Relaxed structures from a DFT study of a vacancy of Pb at the 180° domain wall on (110) in tetragonal PbTiO3

They can include metastable forms and reference structures, such as a clean host or a free molecule. Learned potentials proposed many of the starting structures, and made any amorphous part.

The defect with the wall at one place (O132Pb43Ti44, charge -2), relaxed in r2SCAN+rVV10:
219
Lattice="8.2658 5.5229 0 -8.2658 5.5229 0 -0.0016 2.7615 30.3827" pbc="T T T"
O -2.077 2.474 0.038
O 2.055 2.476 0.036
O -2.077 7.998 0.036
O 2.056 7.998 0.037
Pb -0.288 1.221 1.434
O -4.057 3.873 1.405
Ti -2.258 3.937 1.373
O 0.076 3.874 1.405
Ti 1.874 3.937 1.373
O 4.208 3.873 1.403
Pb -4.42 6.744 1.433
Pb -0.289 6.743 1.434
Pb 3.845 6.744 1.433
O 0.076 9.397 1.403
Ti -2.259 9.459 1.372
Ti 1.874 9.46 1.373
O -1.932 2.521 2.777
O 2.2 2.52 2.776
O -6.077 5.289 2.76
O -1.943 5.289 2.759
O 2.189 5.289 2.759
O 6.321 5.291 2.756
O -1.934 8.042 2.773
O 2.2 8.043 2.777
O 0.107 1.148 4.117
O -4.028 6.67 4.117
O 0.106 6.67 4.117
O 4.238 6.671 4.117
Pb -4.493 3.922 4.152
Pb -0.361 3.922 4.155
Pb 3.772 3.922 4.155
Ti -6.383 6.681 4.155
Ti -2.251 6.68 4.154
Ti 1.883 6.679 4.155
Ti 6.014 6.679 4.154
Pb -0.36 9.445 4.153
O -1.933 2.524 5.532
O 2.201 2.524 5.532
O -6.062 5.286 5.522
O -1.929 5.287 5.521
O 2.204 5.287 5.521
O 6.336 5.285 5.513
O -1.933 8.048 5.524
O 2.201 8.047 5.533
Pb -0.358 1.154 6.941
O -4.024 3.912 6.912
Ti -2.257 3.914 6.926
O 0.116 3.911 6.913
Ti 1.885 3.915 6.929
O 4.242 3.911 6.906
Pb -4.488 6.677 6.946
Pb -0.358 6.676 6.941
Pb 3.778 6.677 6.945
Ti -2.255 9.437 6.922
O 0.111 9.434 6.9
Ti 1.878 9.438 6.921
O -1.924 2.534 8.288
O 2.209 2.531 8.292
O -6.062 5.298 8.285
O -1.925 5.296 8.281
O 2.208 5.299 8.285
O 6.329 5.305 8.268
O -1.935 8.048 8.274
O 2.206 8.055 8.291
O 0.109 1.156 9.662
Pb -4.503 3.918 9.721
Pb -0.36 3.915 9.689
Pb 3.791 3.916 9.715
Ti -6.388 6.671 9.7
O -4.029 6.672 9.666
Ti -2.257 6.684 9.7
O 0.111 6.672 9.663
Ti 1.88 6.683 9.7
O 4.237 6.677 9.666
Ti 6.009 6.67 9.7
Pb -0.363 9.438 9.714
O -6.081 5.284 11.048
O -1.934 5.289 11.043
O 2.197 5.285 11.043
O 6.328 5.283 11.018
O -1.934 8.059 11.025
O -1.936 2.531 11.05
O 2.199 2.535 11.052
O 2.186 8.062 11.056
Ti 1.881 3.92 12.447
O -4.026 9.436 12.449
O 0.062 9.44 12.388
O -4.022 3.916 12.475
Ti -2.242 3.917 12.458
O 0.108 3.913 12.451
Pb 7.902 6.647 12.485
Pb -4.472 6.698 12.487
Pb -0.362 6.719 12.471
Pb 3.794 6.685 12.489
Ti -2.229 9.448 12.52
Ti 1.82 9.445 12.482
O -2.027 10.877 13.746
O -1.934 2.55 13.819
O -1.924 5.279 13.809
O 2.195 5.295 13.806
O -2.022 8.002 13.755
O 2.179 8.048 13.8
O -6.071 8.058 13.82
O 2.19 10.833 13.791
Pb -0.29 3.949 15.147
Pb 3.893 9.517 15.146
Pb 3.809 3.965 15.15
Ti -6.449 6.649 15.2
O -4.017 6.627 15.173
O 0.052 6.622 15.186
Ti 6.045 6.626 15.199
Ti 1.833 6.744 15.2
O 4.23 6.672 15.17
Ti -2.206 6.758 15.195
O 0.045 12.244 15.182
O 2.062 5.264 16.549
O -2.067 5.262 16.563
O -6.226 8.017 16.593
O -2.145 7.995 16.646
O 2.048 7.999 16.618
O 6.168 8.038 16.597
O -2.145 10.844 16.62
O 2.081 10.812 16.571
Ti -1.916 3.934 17.909
Ti 2.188 3.937 17.918
Pb 4.385 6.714 17.928
Pb -3.9 6.754 17.932
Pb 0.226 6.779 17.948
Ti -1.866 9.459 17.852
Ti 2.202 9.463 17.909
O -0.11 3.879 17.978
O -4.277 9.402 17.995
O -0.089 9.409 18.004
O 4.007 9.413 17.969
Pb 0.231 12.231 17.958
O -2.229 5.28 19.348
O 1.893 5.286 19.344
O 6.029 8.042 19.349
O 1.901 10.807 19.344
O -6.381 8.041 19.351
O 1.896 8.049 19.355
O -2.223 8.05 19.354
O -2.219 10.796 19.353
Pb -3.808 9.445 20.633
Pb 0.305 3.925 20.675
Ti -6.058 6.681 20.693
O -4.28 6.673 20.703
Ti -1.926 6.685 20.679
O -0.147 6.67 20.7
Ti 2.208 6.678 20.688
O 3.985 6.663 20.706
Ti 6.339 6.667 20.68
Pb 0.304 9.445 20.671
Pb 4.45 9.443 20.664
O -0.147 12.189 20.698
O -2.25 5.293 22.108
O 1.881 5.291 22.106
O -6.381 8.042 22.109
O -2.242 8.041 22.113
O 1.889 8.04 22.112
O 6.018 8.044 22.107
O -2.244 10.819 22.114
O 1.887 10.816 22.107
Pb -3.817 6.676 23.443
Pb 0.311 6.674 23.447
Pb 4.447 6.673 23.442
Ti -1.928 3.911 23.454
O -0.159 3.906 23.483
Ti 2.21 3.912 23.459
O -4.29 9.431 23.49
Ti -1.927 9.434 23.456
O -0.157 9.43 23.488
Ti 2.208 9.434 23.459
O 3.975 9.43 23.487
Pb 0.312 12.198 23.45
O -2.252 5.285 24.872
O 1.88 5.285 24.869
O -6.384 8.046 24.861
O -2.25 8.046 24.865
O 1.882 8.047 24.863
O 6.015 8.045 24.862
O -2.252 10.806 24.873
O 1.88 10.808 24.87
Pb 0.31 3.921 26.227
Ti -6.065 6.678 26.233
Ti -1.932 6.678 26.23
Ti 2.201 6.679 26.233
Ti 6.333 6.679 26.23
Pb -3.822 9.444 26.227
Pb 0.31 9.444 26.227
Pb 4.445 9.444 26.227
O -4.288 6.669 26.274
O -0.155 6.669 26.272
O 3.978 6.669 26.273
O -0.155 12.192 26.271
O -2.24 5.29 27.634
O 1.893 5.288 27.631
O -6.384 8.04 27.616
O -2.25 8.04 27.618
O 1.883 8.04 27.617
O 6.016 8.041 27.616
O -2.239 10.813 27.634
O 1.893 10.812 27.632
Pb -3.896 6.744 28.949
Pb 0.235 6.744 28.949
Pb 4.37 6.744 28.949
Pb 0.235 12.267 28.95
Ti -1.926 3.936 29.013
O -0.128 3.873 28.987
O -4.262 9.396 28.988
O -0.127 9.396 28.988
O 4.004 9.397 28.988
Ti -6.059 9.46 29.013
Ti -1.925 9.46 29.012
Ti 2.207 9.46 29.014
O -6.241 8 30.356
O -2.108 7.999 30.356
O 2.024 8 30.356
O 6.158 7.998 30.354

The defect with the wall at one place (O132Pb43Ti44, charge -2), relaxed in r2SCAN+rVV10:
219
Lattice="8.2658 5.5229 0 -8.2658 5.5229 0 -0.0016 2.7615 30.3827" pbc="T T T"
O -2.087 2.467 0.048
O 2.045 2.468 0.047
O -2.087 7.99 0.047
O 2.047 7.991 0.048
Pb -0.301 1.22 1.42
O -4.069 3.868 1.414
Ti -2.271 3.933 1.366
O 0.064 3.868 1.413
Ti 1.861 3.934 1.365
O 4.196 3.868 1.412
Pb -4.433 6.743 1.418
Pb -0.302 6.742 1.418
Pb 3.832 6.743 1.418
O 0.064 9.391 1.411
Ti -2.272 9.456 1.365
Ti 1.861 9.457 1.365
O -1.944 2.518 2.785
O 2.188 2.517 2.785
O -6.09 5.282 2.769
O -1.956 5.282 2.769
O 2.176 5.283 2.769
O 6.309 5.284 2.765
O -1.946 8.039 2.782
O 2.188 8.04 2.786
O 0.095 1.145 4.126
Pb -4.503 3.921 4.138
Pb -0.372 3.921 4.143
Pb 3.762 3.921 4.141
Ti -6.394 6.678 4.147
O -4.039 6.666 4.126
Ti -2.263 6.677 4.147
O 0.095 6.667 4.127
Ti 1.871 6.676 4.148
O 4.227 6.668 4.126
Ti 6.003 6.677 4.147
Pb -0.371 9.444 4.14
O -1.944 2.521 5.54
O 2.191 2.521 5.541
O -6.07 5.287 5.532
O -1.939 5.287 5.53
O 2.196 5.288 5.532
O 6.327 5.285 5.523
O -1.944 8.045 5.533
O 2.191 8.044 5.542
Pb -0.37 1.155 6.924
O -4.033 3.911 6.918
Ti -2.266 3.914 6.921
O 0.107 3.911 6.918
Ti 1.875 3.914 6.921
O 4.233 3.911 6.911
Pb -4.498 6.677 6.927
Pb -0.37 6.676 6.924
Pb 3.768 6.677 6.927
Ti -2.265 9.437 6.915
O 0.103 9.434 6.906
Ti 1.869 9.437 6.914
O -1.934 2.535 8.294
O 2.201 2.533 8.297
O -6.071 5.298 8.295
O -1.937 5.296 8.291
O 2.198 5.299 8.295
O 6.32 5.303 8.279
O -1.943 8.051 8.281
O 2.198 8.057 8.298
O 0.103 1.161 9.671
Pb -4.506 3.919 9.711
Pb -0.366 3.918 9.685
Pb 3.786 3.919 9.708
Ti -6.394 6.677 9.685
O -4.036 6.677 9.68
Ti -2.264 6.687 9.69
O 0.103 6.674 9.671
Ti 1.871 6.684 9.685
O 4.23 6.682 9.682
Ti 6.003 6.675 9.691
Pb -0.372 9.441 9.702
O 6.332 5.296 11.03
O -1.935 8.065 11.028
O -1.938 2.537 11.055
O 2.196 2.542 11.055
O -6.084 5.297 11.062
O -1.937 5.302 11.055
O 2.196 5.3 11.057
O 2.181 8.066 11.061
O 0.105 3.92 12.425
Ti 1.87 3.922 12.441
Pb -0.374 6.716 12.445
O -4.028 9.446 12.424
O 0.061 9.445 12.391
O -4.024 3.921 12.451
Ti -2.254 3.924 12.458
Pb -4.484 6.693 12.457
Pb 3.779 6.683 12.453
Pb 7.895 6.655 12.451
Ti 1.815 9.447 12.468
Ti -2.242 9.451 12.513
O -1.927 2.55 13.817
O -1.925 5.289 13.824
O 2.189 5.308 13.824
O -2.033 8.004 13.751
O -6.074 8.056 13.815
O 2.182 8.054 13.805
O 2.188 10.833 13.81
O -2.032 10.884 13.758
Pb -0.367 3.936 15.187
Pb 3.751 3.94 15.181
Ti 6.042 6.626 15.175
Ti -6.433 6.653 15.192
O -4.013 6.659 15.228
O 0.069 6.662 15.232
Ti 1.831 6.734 15.187
O 4.25 6.711 15.231
Ti -2.22 6.768 15.178
Pb 3.786 9.469 15.185
O 0.074 12.241 15.227
O -1.93 5.291 16.588
O 2.19 5.31 16.582
O -6.058 8.05 16.566
O -2.022 7.997 16.64
O 2.186 8.047 16.583
O 6.352 8.069 16.569
O 2.18 10.835 16.593
O -2.029 10.895 16.649
Pb -4.342 6.787 17.833
Pb -0.26 6.794 17.834
Pb 3.901 6.755 17.838
Pb -0.268 12.266 17.84
Ti -2.234 3.95 17.921
Ti 1.898 3.949 17.946
O 4.229 9.403 17.925
Ti -2.197 9.483 17.858
Ti 1.838 9.476 17.92
O 0.102 3.882 17.953
O -4.03 9.407 17.958
O 0.046 9.406 17.987
O -6.181 8.013 19.317
O 2.061 8.016 19.313
O 6.212 8.002 19.312
O -2.086 5.228 19.389
O 2.052 5.233 19.382
O -2.058 8.015 19.353
O -2.076 10.742 19.409
O 2.026 10.751 19.378
Pb -3.844 9.503 20.641
Pb 0.257 3.996 20.714
O -4.235 6.621 20.744
O -0.091 6.622 20.75
O 4.033 6.639 20.739
Ti -6.036 6.695 20.664
Ti -1.896 6.702 20.668
Ti 2.231 6.711 20.666
Ti 6.367 6.693 20.664
Pb 0.235 9.518 20.696
Pb 4.396 9.514 20.695
O -0.094 12.156 20.749
O -2.23 5.277 22.128
O 1.911 5.282 22.124
O -6.346 8.036 22.104
O -2.212 8.03 22.121
O 1.921 8.036 22.108
O 6.046 8.04 22.103
O -2.219 10.809 22.135
O 1.911 10.806 22.125
Ti 2.228 3.913 23.447
Pb -3.808 6.683 23.417
Pb 0.326 6.681 23.42
Pb 4.457 6.676 23.411
Pb 0.326 12.206 23.418
Ti -1.917 3.911 23.452
O -0.139 3.899 23.459
O -4.265 9.422 23.478
Ti -1.916 9.435 23.453
O -0.138 9.422 23.472
Ti 2.219 9.437 23.45
O 3.995 9.422 23.466
O -2.235 5.268 24.886
O 1.897 5.269 24.884
O -6.37 8.038 24.864
O -2.238 8.039 24.873
O 1.895 8.039 24.866
O 6.028 8.037 24.864
O -2.236 10.79 24.891
O 1.898 10.791 24.886
Pb 0.32 3.919 26.216
Ti -6.061 6.675 26.221
Ti -1.928 6.675 26.221
Ti 2.205 6.675 26.221
Ti 6.337 6.674 26.22
Pb -3.817 9.441 26.218
Pb 0.316 9.441 26.216
Pb 4.45 9.441 26.219
O -4.284 6.663 26.284
O -0.15 6.663 26.284
O 3.983 6.663 26.284
O -0.15 12.186 26.283
O -2.244 5.289 27.644
O 1.889 5.288 27.642
O -6.385 8.038 27.622
O -2.251 8.036 27.627
O 1.882 8.037 27.623
O 6.014 8.038 27.621
O -2.242 10.813 27.646
O 1.889 10.812 27.643
Pb -3.904 6.737 28.93
Pb 0.228 6.738 28.929
Pb 4.362 6.737 28.93
Pb 0.227 12.261 28.93
Ti -1.933 3.932 29.007
O -0.135 3.872 28.992
O -4.268 9.395 28.995
O -0.134 9.395 28.994
O 3.997 9.395 28.993
Ti -6.067 9.456 29.007
Ti -1.933 9.456 29.007
Ti 2.199 9.456 29.006
O -6.251 7.999 30.365
O -2.118 7.999 30.367
O 2.015 7.999 30.365
O 6.147 7.997 30.362
